Relaxed structures from a DFT study of gaseous ReBr5; name: rhenium pentabromide

They can include metastable forms and fragments. An ion may have rearranged or come apart. Learned potentials proposed many of the starting structures.

The neutral form of ReBr5 (5 Br and 1 Re atoms, triplet), relaxed in ωB97X-D3(BJ):
6
pbc="F F F"
Re 0 0 -0.002
Br -0.218 -1.281 -2.058
Br -1.866 -1.102 0.884
Br 2.143 -0.886 0.326
Br -0.275 1.991 -1.205
Br 0.216 1.278 2.056

The cation of ReBr5 (5 Br and 1 Re atoms, charge +1, doublet), relaxed in ωB97X-D3(BJ):
6
pbc="F F F"
Re 0.084 -0.024 0.002
Br -0.853 -0.959 -1.95
Br -1.15 -1.681 1.139
Br 2.261 -0.646 0.055
Br -0.039 2.02 -1.169
Br -0.303 1.29 1.923

The anion of ReBr5 (5 Br and 1 Re atoms, charge -1, quartet), relaxed in ωB97X-D3(BJ):
6
pbc="F F F"
Re 0.119 0.069 -0.058
Br 0.176 -1.049 -2.252
Br -1.779 -1.035 0.855
Br 1.863 -1.484 0.724
Br -1.032 1.969 -1.12
Br 0.654 1.53 1.851
